Relaxed surfaces of Dy2TiMgO6 (R3m)

Miller indices refer to the conventional cell with roughly a = 3.5 Å, c = 35.5 Å. A slab's termination, or an adsorbate's site, needn't be the most stable one. Unless it was free, the lattice is the bulk crystal's, which may come from another functional.

A (0001) slab (2 Dy, 1 Mg, 6 O and 1 Ti atoms), relaxed in r2SCAN with the first 4 atoms held:
10
Lattice="3.5456 0 0 -1.7728 3.0706 0 0 0 25.1535" pbc="T T F"
Dy 0 2.047 10.23
O 1.773 1.024 11.759
Ti 1.773 1.024 13.534
O 0 0 13.641
Mg 0 0 7.621
O 0 2.047 7.632
O 0 0 9.609
O 1.773 1.024 15.363
Dy 0 0 16.691
O 0 2.047 17.413

A (11-20) slab (12 Dy, 6 Mg, 36 O and 6 Ti atoms), relaxed in r2SCAN with the first 20 atoms held:
60
Lattice="6.1412 0 0 2.0471 11.8993 0 0 0 24.2041" pbc="T T F"
O 2.047 0.085 11.216
O 6.141 1.88 11.216
Dy 2.047 3.06 11.216
O 4.094 3.928 11.216
Mg 4.094 6.014 11.216
O 6.141 6.25 11.216
O 4.094 8.081 11.216
Dy 6.141 8.574 11.216
O 2.047 10.103 11.216
Ti 2.047 11.878 11.216
O 5.118 0.085 12.988
O 3.071 1.88 12.988
Dy 5.118 3.06 12.988
O 1.024 3.928 12.988
Mg 7.165 6.014 12.988
O 3.071 6.25 12.988
O 7.165 8.081 12.988
Dy 3.071 8.574 12.988
O 5.118 10.103 12.988
Ti 5.118 11.878 12.988
O 6.882 10.762 7.107
O 4.03 8.059 7.51
O 6.09 1.77 7.642
Dy 6.078 8.503 7.552
O 6.167 6.311 7.725
Dy 1.908 3.116 7.786
O 3.808 4.069 7.828
Mg 4.219 6.036 7.929
Ti 5.745 0.018 8.046
O 3.243 11.291 8.674
O 2.881 1.779 9.17
Dy 4.982 2.979 9.338
O 7.186 8.208 9.331
O 0.934 3.936 9.435
Dy 3.137 8.623 9.382
Mg 7.18 6.089 9.451
O 3.055 6.314 9.512
O 5.224 9.962 9.478
Ti 4.849 11.686 9.537
O 4.868 0.175 9.741
O 1.797 0.175 14.463
O 6.126 6.314 14.692
O 2.153 9.962 14.726
Ti 7.919 11.686 14.667
O 4.005 3.936 14.769
Mg 4.11 6.089 14.753
Dy 6.208 8.623 14.822
Dy 1.912 2.979 14.866
O 4.116 8.208 14.873
O 5.951 1.779 15.034
O 6.314 11.291 15.53
Ti 2.674 0.018 16.158
Mg 1.148 6.036 16.275
Dy 4.978 3.116 16.418
O 0.738 4.069 16.376
O 3.097 6.311 16.479
O 3.02 1.77 16.562
O 7.1 8.059 16.694
Dy 3.007 8.503 16.652
O 3.811 10.762 17.097

A (1 0 -1 10) slab (10 Dy, 5 Mg, 30 O and 5 Ti atoms), relaxed in r2SCAN with the first 22 atoms held:
50
Lattice="3.5456 0 0 0 15.6958 0 0 0 28.7861" pbc="T T F"
O 0 2.734 11.945
O 1.773 13.468 12.162
O 0 5.43 12.326
Dy 1.773 6.992 12.333
O 1.773 0.641 12.395
O 0 8.318 12.542
Dy 0 14.51 12.617
Mg 1.773 11.901 13.51
Ti 0 3.988 13.566
O 0 12.748 14.132
O 1.773 4.737 14.272
O 0 15.471 14.49
O 0 2.643 14.723
O 1.773 7.433 14.654
Dy 0 8.994 14.661
Dy 1.773 0.816 14.945
O 1.773 10.32 14.87
Mg 0 13.904 15.838
Ti 1.773 5.991 15.894
O 1.773 14.75 16.46
O 0 6.739 16.6
O 1.773 1.777 16.818
O 0 1.026 7.726
O 0 3.953 7.935
Dy 1.773 2.73 8.012
Ti 0 0.208 9.291
O 0 14.188 9.611
O 1.773 0.916 9.795
O 0 11.22 9.806
Dy 0 5.101 9.947
O 1.773 3.498 10.053
O 1.773 6.356 10.211
Dy 1.773 12.308 10.22
Ti 1.773 2.115 11.405
Mg 0 10.031 11.412
O 1.773 10.738 11.882
O 0 9.381 16.876
O 1.773 4.606 17.028
Dy 1.773 10.905 16.991
O 0 12.195 17.034
Dy 0 2.911 17.206
Mg 1.773 0.28 18.107
Ti 0 7.972 18.238
O 1.773 8.55 18.627
O 0 1.005 18.847
O 0 3.902 19.046
O 0 6.548 19.402
Dy 1.773 4.986 19.624
Mg 0 2.392 20.343
O 1.773 3.145 20.886

A (11-26) slab (14 Dy, 7 Mg, 42 O and 7 Ti atoms), relaxed in r2SCAN with the first 25 atoms held:
70
Lattice="6.1412 0 0 2.0471 12.4163 0 0 0 27.1086" pbc="T T F"
O 5.118 7.151 11.38
Mg 4.094 2.726 11.912
Ti 5.118 8.852 11.887
O 7.165 8.954 11.918
O 6.141 2.952 11.979
O 5.118 10.675 12.43
O 4.094 4.707 12.502
Dy 6.141 5.179 12.643
Dy 7.165 11.805 12.767
O 1.024 0.221 13.015
O 2.047 6.645 13.079
Mg 1.024 2.22 13.611
Ti 2.047 8.346 13.586
O 4.094 8.448 13.617
O 3.071 2.446 13.678
O 2.047 10.168 14.129
O 1.024 4.2 14.201
Dy 3.071 4.673 14.342
Dy 4.094 11.299 14.466
O 6.141 12.131 14.714
O 5.118 6.139 14.778
Mg 4.094 1.713 15.31
Ti 5.118 7.839 15.285
O 7.165 7.942 15.316
O 6.141 1.939 15.377
O 3.376 9.729 7.934
O 4.637 2.126 7.998
Mg 5.366 3.897 8.191
O 1.094 3.788 8.302
Dy 2.515 2.269 8.437
O 6.594 9.086 8.653
Ti 5.019 10.084 8.668
O 5.314 11.828 8.811
O 4.765 5.555 8.948
Dy 5.236 0.541 9.412
Ti 2.272 9.373 9.401
Dy 6.38 6.814 9.561
O 2.413 7.628 9.748
O 1.116 1.287 9.783
O 3.098 3.334 10.243
O 4.313 9.597 10.29
O 2.093 11.074 10.271
Mg 1.1 3.331 10.463
O 1.119 5.3 10.728
Dy 3.302 5.64 10.684
Dy 4.098 12.135 11.084
O 4.102 0.718 11.221
O 5.144 9.692 15.751
O 4.159 3.755 16.026
Dy 6.205 4.296 16.126
Dy 7.122 10.664 16.314
O 2.157 5.538 16.361
O 3.044 11.515 16.395
O 3.922 7.61 16.723
Mg 0.964 1.045 16.845
O 2.85 1.588 16.929
Ti 1.76 7.277 16.896
O 6.337 6.636 17.608
O 1.936 9.011 17.557
Dy 4.069 9.973 17.716
Dy 2.973 3.737 17.848
O 5.776 11.261 17.929
O 0.773 3.549 18.091
Mg 3.962 0.711 18.286
Ti 4.685 6.948 18.396
O 5.976 0.81 18.46
O 3.82 5.513 18.93
O 4.526 8.432 19.276
O 3.928 2.434 19.399
Dy 5.978 2.469 19.605
